Relaxed structures from a DFT study of interstitial H near the interface of amorphous ZrO2 on amorphous Al2O3

They can include metastable forms and reference structures, such as a clean host or a free molecule. Learned potentials proposed many of the starting structures, and made any amorphous part.

A periodic cell (Al52HO158Zr40, charge +1), relaxed in r2SCAN:
251
Lattice="11 0 0 0 11 0 0 0 23.5601" pbc="T T T"
O 0.694 4.496 0.132
Al 3.275 7.12 0.073
Zr 0.013 6.543 0.154
Zr 4.61 2.249 0.417
Zr 1.102 9.45 0.367
O 9.601 3.081 0.512
O 3.717 5.396 0.544
O 7.065 7.227 0.522
O 2.305 0.134 0.568
Zr 8.115 1.784 0.813
Zr 4.467 9.971 1.025
O 10.084 8.269 1.05
Zr 8.029 8.885 1.065
O 1.648 7.536 1.274
O 4.365 7.76 1.406
O 8.572 10.925 1.432
O 7.44 4.962 1.587
O 0.841 1.919 1.658
O 6.296 9.79 1.756
Zr 5.353 5.778 1.861
O 4.332 1.069 1.988
O 4.999 3.663 1.993
Zr 10.998 3.781 2.147
O 10.216 5.843 2.114
O 0.768 9.789 2.387
O 6.963 1.618 2.6
O 3.341 9.857 2.71
Zr 2.08 0.575 2.758
O 1.626 4.292 3.046
Zr 10.661 8.023 3.048
O 8.495 8.926 3.121
Zr 2.978 7.916 3.24
Zr 8.296 5.328 3.386
O 3.945 6.136 3.366
O 6.654 6.683 3.375
Zr 7.41 10.77 3.405
Zr 5.175 2.381 3.582
O 9.492 3.57 3.569
O 1.272 7.016 3.908
O 3.315 1.549 4.133
O 6.951 3.917 4.218
O 9.032 0.686 4.261
O 9.405 6.943 4.394
O 0.968 0.737 4.454
O 6.079 9.592 4.488
Zr 2.644 4.995 4.579
O 4.396 3.913 4.677
Zr 7.466 7.935 4.88
O 10.955 8.943 4.947
Zr 8.361 2.491 5.03
O 6.448 1.471 5.175
O 3.448 8.386 5.162
Zr 10.425 10.793 5.527
O 1.801 3.394 5.629
O 7.533 5.977 5.714
O 8.548 9.551 5.702
Zr 2.332 1.409 5.961
Zr 5.826 4.758 5.953
Zr 10.895 7.135 6.064
O 1.584 5.907 6.164
Zr 4.778 9.45 6.158
O 10.074 1.987 6.284
O 10.178 5.16 6.292
O 4.134 0.419 6.382
O 4.154 5.908 6.435
O 7.706 3.45 6.719
O 6.495 8.314 6.675
O 1.305 10.846 6.758
O 4.862 3.268 7.165
Zr 0.727 4.109 7.196
Zr 5.804 1.446 7.377
O 1.101 8.088 7.452
O 7.823 0.794 7.577
Zr 8.485 5.235 7.553
Zr 2.878 6.899 7.647
Zr 7.833 9.68 7.591
O 9.952 10.459 7.602
O 9.399 7.293 7.694
O 1.612 2.315 7.916
O 6.422 5.333 7.956
O 3.775 8.736 7.988
O 5.853 10.377 7.966
Zr 9.573 1.61 8.242
O 10.009 3.74 8.443
Zr 0.781 9.877 8.446
O 1.512 5.462 8.548
Zr 5.092 4.254 8.984
O 4.144 1.092 9.062
O 6.264 2.472 9.147
O 4.057 6.087 9.389
O 0.034 0.754 9.53
O 8.409 9.267 9.516
Zr 4.344 10.073 9.526
O 8.572 5.582 9.607
Zr 2.219 1.785 9.816
O 3.216 3.664 9.757
O 2.244 10.499 9.752
Zr 9.518 7.435 9.892
O 8.945 2.15 10.123
O 0.086 8.735 10.067
O 2.287 7.413 10.348
O 5.806 8.437 10.257
Zr 2.099 5.297 10.474
O 0.842 3.644 10.641
Zr 9.604 4.029 10.623
O 5.825 10.909 10.796
Zr 5.519 1.867 10.926
O 5.596 4.045 10.998
Zr 4.333 7.308 11.049
O 10.704 6.039 11.073
Zr 7.315 9.597 11.222
H 6.852 6.469 11.27
O 3.639 9.179 11.432
Zr 10.187 0.833 11.461
O 3.638 1.669 11.482
O 8.461 7.783 11.595
Zr 1.539 8.969 11.623
O 1.261 1.392 11.795
O 8.205 0.357 11.947
O 6.359 6.363 12.108
O 8.292 4.396 12.176
O 3.29 5.898 12.2
O 10.175 2.708 12.276
O 10.912 10.081 12.331
Al 0.883 3.143 12.387
Al 6.555 4.392 12.38
O 6.411 2.32 12.838
Al 2.721 1.21 12.937
Al 10.824 6.262 12.855
O 1.164 7.455 13.028
O 0.725 4.772 13.19
Al 7.652 7.3 13.185
O 7.01 9.038 13.182
O 2.101 10.454 13.419
Al 8.129 1.396 13.479
O 2.21 2.874 13.57
O 9.178 6.29 13.692
O 4.25 0.648 13.797
Al 2.799 6.575 13.813
O 9.808 0.75 13.869
O 6.672 4.652 14.112
O 3.6 8.189 14.093
Al 0.303 10.677 14.083
Al 8.465 4.576 14.201
Al 5.593 1.621 14.315
Al 3.601 10.016 14.422
O 8.64 2.83 14.47
O 6.98 0.529 14.593
O 4.425 5.89 14.635
Al 6.862 9.765 14.803
Al 1.532 4.072 14.85
O 6.816 7.262 14.9
O 0.845 1.185 15.101
Al 10.216 2.117 15.106
O 1.981 5.814 15.246
Al 4.947 7.56 15.179
Al 5.421 4.652 15.336
O 5.211 9.493 15.406
O 10.799 9.635 15.411
O 5.205 2.853 15.536
O 10.817 3.846 15.469
O 8.2 9.213 15.815
O 3.067 10.781 15.944
O 8.445 5.209 15.992
Al 8.193 7.347 16.123
Al 2.184 1.318 16.238
O 2.377 3.176 16.18
O 9.964 7.096 16.401
O 9.62 1.221 16.512
Al 10.236 5.193 16.623
Al 9.318 10.42 16.556
Al 0.055 8.457 16.701
O 4.332 7.373 16.833
Al 2.257 6.242 16.993
O 5.855 4.901 17.076
Al 4.336 10.313 17.185
Al 5.487 2.417 17.309
O 1.629 7.914 17.334
O 5.283 0.747 17.411
O 7.233 2.846 17.519
Al 7.643 4.645 17.514
O 0.712 5.499 17.535
O 7.341 7.179 17.687
Al 8.488 1.651 17.76
O 10.335 9.691 17.828
O 8.007 10.969 17.814
O 2.472 1.528 17.943
Al 2.526 3.373 17.97
Al 5.598 7.634 18.011
O 9.577 4.362 18.117
O 3.188 5.173 18.07
O 5.531 9.359 18.202
O 2.965 10.066 18.392
O 4.392 3.158 18.582
Al 4.894 4.976 18.645
Al 2.127 8.648 18.877
Al 6.89 10.223 18.912
O 1.149 3.535 19.134
Al 0.136 5.036 19.218
O 9.098 2.054 19.331
O 7.598 5.109 19.25
O 5.298 6.585 19.367
Al 10.675 10.368 19.433
Al 2.66 0.493 19.455
Al 7.991 6.948 19.466
O 0.833 0.626 19.745
O 9.722 6.844 19.658
O 7.645 8.829 19.716
Al 8.796 3.834 19.786
O 0.673 8.977 19.841
O 1.113 6.231 20.159
O 3.042 7.907 20.158
O 6.673 0.418 20.276
Al 0.968 2.3 20.391
O 2.722 1.989 20.478
O 5.324 4.426 20.451
Al 3.951 3.203 20.579
Al 10.995 7.541 20.597
O 9.423 10.777 20.576
Al 8.234 1.272 20.725
O 10.243 4.232 20.739
O 3.725 10.621 20.761
Al 2.676 6.3 21
O 7.821 3.043 21.075
Al 5.689 6.073 21.186
O 7.248 6.935 21.193
O 2.958 4.517 21.34
Al 5.249 0.278 21.446
Al 7.22 8.675 21.421
Al 3.941 8.867 21.383
O 5.04 2.216 21.596
O 5.637 9.353 21.714
Al 6.35 3.456 21.849
O 4.298 6.945 21.942
O 0.408 2.392 22.094
O 0.041 8.06 22.302
Al 9.494 10.611 22.326
O 8.424 0.99 22.496
Al 10.313 3.839 22.545
O 6.332 5.06 22.612
O 8.376 9.272 22.607
O 1.924 6.342 22.653
O 9.382 5.49 22.939
O 3.081 8.913 23.037
Al 2.459 4.535 23.109
O 0.028 10.945 23.08
O 5.085 0.35 23.226
O 2.726 2.763 23.43
Al 1.241 1.515 23.483
O 6.56 2.695 23.508
Al 7.716 5.691 23.512

A periodic cell (Al52HO158Zr40, charge +1), relaxed in r2SCAN:
251
Lattice="11 0 0 0 11 0 0 0 23.5601" pbc="T T T"
O 0.714 4.51 0.114
Zr 0.02 6.538 0.189
Zr 1.121 9.475 0.317
Zr 4.613 2.243 0.439
O 2.321 0.148 0.505
O 9.604 3.087 0.512
O 3.845 5.362 0.502
O 6.963 7.177 0.539
Zr 8.101 1.8 0.796
O 9.885 8.164 1.015
Zr 7.931 8.858 1.034
Zr 4.417 9.997 1.03
O 4.319 7.735 1.437
O 8.502 10.918 1.393
O 1.373 7.632 1.464
O 0.841 1.92 1.63
O 7.451 4.934 1.587
O 6.223 9.766 1.783
Zr 5.399 5.742 1.915
O 4.315 1.032 2.002
O 4.998 3.638 2.042
O 10.198 5.751 2.097
Zr 10.986 3.773 2.156
O 0.582 9.952 2.259
O 6.949 1.635 2.584
O 3.182 9.816 2.651
Zr 2.017 0.593 2.754
Zr 10.641 8.152 2.938
O 1.645 4.285 3.022
O 8.48 8.965 3.105
Zr 2.966 7.865 3.232
Zr 8.343 5.332 3.375
O 3.946 6.093 3.383
O 6.691 6.674 3.383
Zr 7.402 10.782 3.363
Zr 5.169 2.346 3.619
O 9.517 3.561 3.612
O 1.215 7.012 3.967
O 3.265 1.591 4.114
O 6.976 3.944 4.236
O 8.992 0.658 4.317
O 9.446 6.972 4.335
O 0.955 0.75 4.479
O 6.131 9.619 4.505
Zr 2.682 4.892 4.576
O 4.426 3.878 4.741
O 0.017 9.042 4.822
Zr 7.507 7.95 4.886
Zr 8.341 2.498 5.062
O 3.461 8.387 5.097
O 6.441 1.51 5.189
O 1.744 3.371 5.639
Zr 10.409 10.802 5.564
O 7.571 5.995 5.753
Zr 0.137 7.151 5.792
O 8.633 9.446 5.792
Zr 2.341 1.406 5.98
Zr 5.859 4.749 6.01
O 1.714 5.863 6.153
Zr 4.791 9.427 6.152
O 4.174 0.396 6.281
O 10.065 2.013 6.323
O 10.229 5.392 6.423
O 4.241 5.928 6.515
O 7.755 3.507 6.732
O 6.478 8.284 6.652
O 1.339 10.842 6.782
O 4.891 3.231 7.188
Zr 0.715 4.139 7.24
Zr 5.784 1.367 7.42
O 1.032 8.04 7.41
O 7.822 0.753 7.585
Zr 8.474 5.321 7.563
O 9.982 10.457 7.628
Zr 2.909 6.869 7.714
Zr 7.863 9.543 7.674
O 1.572 2.354 7.935
O 6.435 5.28 8.04
O 8.965 7.449 8
O 3.708 8.751 7.957
O 5.848 10.318 7.959
Zr 9.545 1.594 8.261
Zr 0.805 9.847 8.447
O 9.961 3.851 8.497
O 1.561 5.438 8.559
O 3.966 0.984 8.868
Zr 5.061 4.162 9.022
O 6.172 2.375 9.229
O 4.106 6.042 9.437
O 0.048 0.756 9.537
Zr 4.324 10.043 9.535
O 8.392 5.555 9.747
O 8.496 9.524 9.659
Zr 2.24 1.748 9.794
O 3.203 3.639 9.808
O 2.216 10.415 9.858
H 7.495 5.746 10.049
Zr 9.498 7.582 9.993
O 8.934 2.149 10.133
O 5.837 8.475 10.149
O 0.11 8.742 10.08
O 2.312 7.411 10.295
Zr 2.122 5.33 10.519
O 0.814 3.705 10.674
Zr 9.618 3.982 10.71
O 5.797 10.952 10.722
Zr 5.64 1.893 11.142
O 5.641 4.053 11.058
O 10.612 6.069 11.078
Zr 4.511 7.259 11.085
Zr 7.261 9.66 11.254
Zr 10.189 0.788 11.473
O 3.712 1.618 11.461
O 3.726 9.106 11.473
O 8.409 7.86 11.629
Zr 1.613 8.953 11.609
O 1.291 1.413 11.789
O 8.193 0.386 11.989
O 8.242 4.427 12.205
O 3.271 5.906 12.208
O 6.196 6.517 12.214
O 10.18 2.687 12.283
O 10.953 10.078 12.328
Al 0.897 3.145 12.39
Al 6.506 4.772 12.361
Al 2.755 1.215 12.927
Al 10.772 6.273 12.869
O 6.466 2.157 12.979
O 1.149 7.436 13.012
O 0.674 4.77 13.205
Al 7.541 7.342 13.157
O 6.949 9.098 13.214
O 2.129 10.452 13.416
Al 8.123 1.359 13.559
O 2.241 2.901 13.557
O 9.11 6.32 13.699
O 4.267 0.63 13.82
Al 2.767 6.577 13.815
O 9.823 0.732 13.886
O 6.621 4.606 14.114
O 3.568 8.178 14.144
Al 0.328 10.67 14.085
Al 8.414 4.559 14.19
Al 5.619 1.539 14.429
Al 3.601 10.007 14.445
O 8.666 2.827 14.493
O 7.025 0.48 14.749
O 4.384 5.845 14.667
Al 1.532 4.082 14.854
O 6.774 7.294 14.924
Al 6.854 9.711 14.874
O 0.873 1.195 15.077
Al 10.24 2.117 15.115
Al 4.915 7.518 15.192
O 1.949 5.825 15.256
Al 5.383 4.597 15.352
O 10.824 9.634 15.418
O 10.841 3.833 15.506
O 5.185 9.485 15.464
O 5.205 2.79 15.616
O 8.227 9.172 15.843
O 8.434 5.207 15.987
O 3.085 10.808 15.963
Al 8.207 7.301 16.091
Al 2.191 1.336 16.235
O 2.391 3.189 16.18
O 9.979 7.075 16.393
O 9.667 1.217 16.526
Al 10.247 5.188 16.629
Al 9.324 10.416 16.557
Al 0.053 8.446 16.703
O 4.295 7.329 16.848
Al 2.27 6.253 16.999
O 5.842 4.888 17.085
Al 4.33 10.294 17.202
Al 5.503 2.378 17.383
O 1.626 7.919 17.351
Al 7.631 4.671 17.527
O 5.319 0.697 17.551
O 7.244 2.85 17.567
O 0.713 5.517 17.564
O 7.349 7.135 17.669
Al 8.525 1.666 17.757
O 10.333 9.678 17.833
O 8.014 10.991 17.794
O 2.456 1.538 17.945
Al 2.506 3.381 17.974
Al 5.601 7.594 17.988
O 9.564 4.374 18.122
O 3.17 5.165 18.091
O 5.507 9.311 18.199
O 2.954 10.07 18.407
O 4.374 3.143 18.596
Al 4.874 4.959 18.643
Al 6.836 10.269 18.849
Al 2.114 8.655 18.888
O 1.129 3.546 19.14
Al 0.122 5.057 19.238
O 9.144 2.044 19.335
O 7.598 5.124 19.275
O 5.294 6.567 19.352
Al 8.014 6.976 19.44
Al 10.659 10.364 19.435
Al 2.641 0.507 19.455
O 7.644 8.869 19.645
O 0.816 0.626 19.741
O 9.742 6.859 19.657
Al 8.786 3.827 19.78
O 0.668 8.983 19.864
O 1.093 6.22 20.245
O 3.026 7.908 20.177
O 6.666 0.422 20.267
Al 0.933 2.302 20.381
O 5.301 4.414 20.443
O 2.691 1.999 20.487
Al 3.923 3.208 20.593
Al 10.991 7.556 20.631
O 9.413 10.761 20.589
Al 8.236 1.26 20.705
O 10.221 4.234 20.745
O 3.708 10.645 20.768
O 7.788 3.011 21.028
Al 2.675 6.307 21.027
Al 5.757 6.061 21.122
O 7.269 6.99 21.152
Al 7.218 8.728 21.344
Al 5.246 0.296 21.444
O 2.946 4.534 21.366
Al 3.947 8.902 21.35
O 5.016 2.215 21.604
O 5.635 9.377 21.677
Al 6.34 3.445 21.824
O 4.372 6.94 21.895
O 0.403 2.4 22.093
O 0.08 8.078 22.339
Al 9.467 10.612 22.342
O 8.417 1.008 22.486
Al 10.32 3.853 22.546
O 6.411 5.058 22.533
O 8.327 9.283 22.597
O 2.015 6.4 22.756
O 9.39 5.505 22.944
O 3.137 8.887 23.044
Al 2.489 4.548 23.138
O 0.019 10.944 23.059
O 5.1 0.35 23.234
O 2.739 2.776 23.447
Al 1.253 1.531 23.458
O 6.544 2.716 23.502
Al 7.723 5.683 23.516
Al 3.524 7.083 23.515

A periodic cell (Al52HO158Zr40, charge -1), relaxed in r2SCAN:
251
Lattice="11 0 0 0 11 0 0 0 23.5601" pbc="T T T"
O 0.703 4.511 0.133
Al 3.277 7.138 0.083
Zr 0.014 6.563 0.158
Zr 4.627 2.249 0.423
Zr 1.11 9.477 0.368
O 9.601 3.103 0.519
O 3.722 5.412 0.543
O 7.08 7.258 0.482
O 2.31 0.159 0.55
Zr 8.125 1.782 0.807
O 10.089 8.293 1.032
Zr 4.489 9.981 1.044
Zr 8.027 8.925 1.067
O 1.651 7.562 1.276
O 8.622 10.928 1.345
O 4.378 7.766 1.411
O 7.423 4.985 1.583
O 0.86 1.956 1.653
O 6.313 9.828 1.771
Zr 5.354 5.787 1.874
O 4.323 1.061 1.983
O 4.991 3.66 1.994
O 10.232 5.865 2.086
Zr 0.014 3.821 2.167
O 0.746 9.844 2.363
O 6.938 1.593 2.52
O 3.313 9.856 2.688
Zr 2.091 0.602 2.75
Zr 10.659 8.07 3.031
O 1.616 4.339 3.089
O 8.519 8.962 3.103
O 6.657 6.745 3.324
Zr 2.996 7.916 3.259
Zr 8.28 5.349 3.4
O 3.958 6.122 3.381
Zr 7.429 10.802 3.498
Zr 5.202 2.371 3.583
O 9.498 3.63 3.577
O 1.262 7.083 3.926
O 9.131 0.784 4.099
O 3.322 1.565 4.118
O 6.916 3.902 4.182
O 9.418 6.964 4.34
O 6.045 9.54 4.437
O 0.998 0.772 4.454
O 4.384 3.862 4.724
Zr 2.674 4.996 4.65
Zr 7.501 7.962 4.84
O 10.893 9.004 4.926
O 6.558 1.372 5.031
Zr 8.366 2.507 5.003
O 3.449 8.414 5.142
Zr 10.402 10.881 5.483
O 7.555 5.955 5.566
O 8.418 9.805 5.565
O 1.807 3.402 5.66
Zr 2.362 1.413 5.97
Zr 5.815 4.774 5.959
Zr 10.925 7.21 6.035
O 10.043 1.948 6.249
O 1.622 5.931 6.197
Zr 4.812 9.438 6.151
O 4.205 0.421 6.294
O 10.246 5.227 6.293
O 4.149 5.929 6.386
O 6.546 8.295 6.624
O 7.806 3.507 6.679
O 1.341 10.852 6.749
O 5.089 3.284 7.225
Zr 0.755 4.141 7.259
Zr 8.519 5.325 7.424
O 9.31 7.546 7.374
Zr 5.742 1.359 7.535
O 1.137 8.097 7.454
O 9.952 10.469 7.546
O 7.787 0.797 7.613
Zr 7.885 9.649 7.555
Zr 2.896 6.894 7.7
O 6.468 5.451 7.842
O 1.593 2.319 7.907
O 3.786 8.729 7.958
O 5.872 10.29 7.971
Zr 9.55 1.624 8.241
O 10.017 3.74 8.447
Zr 0.777 9.9 8.43
O 1.632 5.417 8.583
O 3.998 0.942 8.867
Zr 5.467 4.237 9.101
O 6.159 2.263 9.334
O 8.732 5.844 9.363
O 0.021 0.754 9.505
O 4.295 6.009 9.475
O 8.432 9.358 9.539
O 3.498 3.545 9.583
Zr 4.311 10.03 9.553
Zr 2.262 1.82 9.799
H 7.414 4.121 9.793
O 2.196 10.427 9.834
Zr 9.497 7.531 10.024
O 0.163 8.668 10.016
O 8.876 2.089 10.088
O 5.813 8.505 10.192
O 2.437 7.351 10.268
Zr 2.49 5.169 10.424
Zr 9.223 4.112 10.558
O 1.239 3.614 10.661
O 5.749 10.938 10.805
Zr 4.505 7.316 11.124
Zr 5.52 1.893 11.206
O 10.441 5.998 11.17
Zr 7.279 9.672 11.218
O 5.419 4.009 11.259
Zr 10.165 0.905 11.429
O 3.597 1.584 11.481
O 3.671 9.144 11.504
Zr 1.573 8.934 11.563
O 8.444 7.907 11.668
O 1.192 1.403 11.853
O 8.193 0.373 11.98
O 10.155 2.871 12.071
O 8.097 4.498 12.216
O 3.283 5.895 12.242
Al 0.87 3.215 12.345
O 6.15 6.572 12.282
O 10.921 10.079 12.267
Al 6.38 4.829 12.412
Al 10.747 6.24 12.884
Al 2.661 1.213 12.959
O 6.442 2.109 13.008
O 1.123 7.426 13
Al 7.537 7.369 13.155
O 6.926 9.119 13.196
O 0.652 4.769 13.273
O 2.084 10.446 13.43
Al 8.091 1.359 13.541
O 2.192 2.9 13.57
O 9.073 6.324 13.736
O 4.221 0.642 13.834
O 9.847 0.824 13.801
Al 2.715 6.581 13.807
Al 0.29 10.673 14.019
O 6.567 4.605 14.158
Al 8.357 4.581 14.168
O 3.537 8.175 14.16
O 8.663 2.853 14.44
Al 3.56 10.006 14.44
Al 5.595 1.513 14.458
O 4.348 5.847 14.709
O 7.028 0.468 14.77
Al 1.503 4.078 14.852
O 6.748 7.324 14.935
Al 6.83 9.693 14.865
O 0.842 1.18 15.104
Al 10.226 2.132 15.1
Al 4.886 7.518 15.202
O 1.921 5.83 15.267
Al 5.332 4.59 15.382
O 10.767 9.645 15.372
O 10.825 3.816 15.546
O 5.16 9.497 15.466
O 5.172 2.787 15.627
O 8.202 9.166 15.849
O 8.409 5.211 15.997
O 3.053 10.791 15.968
Al 8.187 7.294 16.093
Al 2.173 1.328 16.239
O 2.376 3.188 16.186
O 9.965 7.081 16.397
O 9.592 1.215 16.477
Al 9.296 10.415 16.541
Al 10.226 5.185 16.628
Al 0.039 8.463 16.666
O 4.29 7.357 16.87
Al 2.239 6.247 16.999
O 5.82 4.883 17.106
Al 4.331 10.285 17.186
O 1.607 7.924 17.326
Al 5.475 2.387 17.386
O 5.28 0.713 17.506
Al 7.612 4.659 17.525
O 7.22 2.843 17.559
O 0.694 5.508 17.563
O 7.335 7.142 17.682
Al 8.491 1.652 17.751
O 10.341 9.704 17.804
O 8.007 10.971 17.818
O 2.454 1.536 17.949
Al 2.497 3.378 17.976
Al 5.593 7.608 18.009
O 9.554 4.365 18.122
O 3.163 5.168 18.086
O 5.524 9.328 18.209
O 2.957 10.062 18.399
O 4.365 3.151 18.619
Al 4.865 4.972 18.667
Al 2.112 8.647 18.87
Al 6.869 10.226 18.897
O 1.123 3.535 19.145
Al 0.113 5.047 19.233
O 9.124 2.045 19.32
O 7.585 5.112 19.265
O 5.28 6.58 19.375
Al 10.662 10.367 19.42
Al 2.653 0.494 19.456
Al 7.991 6.949 19.458
O 0.824 0.621 19.744
O 9.723 6.833 19.656
O 7.652 8.834 19.695
Al 8.783 3.827 19.776
O 0.656 8.974 19.827
O 1.104 6.23 20.178
O 3.025 7.914 20.162
O 6.669 0.413 20.27
Al 0.95 2.294 20.394
O 2.702 1.986 20.488
O 5.303 4.43 20.463
Al 3.931 3.201 20.593
Al 10.988 7.545 20.601
O 9.42 10.771 20.573
Al 8.233 1.266 20.704
O 10.216 4.232 20.746
O 3.72 10.627 20.76
O 7.779 3.024 21.019
Al 2.672 6.309 21.009
Al 5.693 6.079 21.185
O 7.246 6.949 21.174
O 2.945 4.524 21.343
Al 5.248 0.279 21.444
Al 7.227 8.686 21.406
Al 3.94 8.871 21.382
O 5.031 2.212 21.59
O 5.639 9.356 21.688
Al 6.343 3.457 21.839
O 4.299 6.951 21.937
O 0.411 2.412 22.099
O 0.041 8.071 22.293
Al 9.49 10.629 22.335
O 8.437 1.023 22.468
Al 10.315 3.854 22.56
O 6.354 5.067 22.593
O 8.373 9.289 22.59
O 1.931 6.36 22.661
O 9.386 5.505 22.935
O 3.095 8.924 23.039
Al 2.465 4.549 23.117
O 0.043 10.961 23.053
O 5.098 0.346 23.222
O 2.746 2.779 23.427
Al 1.252 1.538 23.482
O 6.563 2.703 23.487
Al 7.72 5.71 23.515
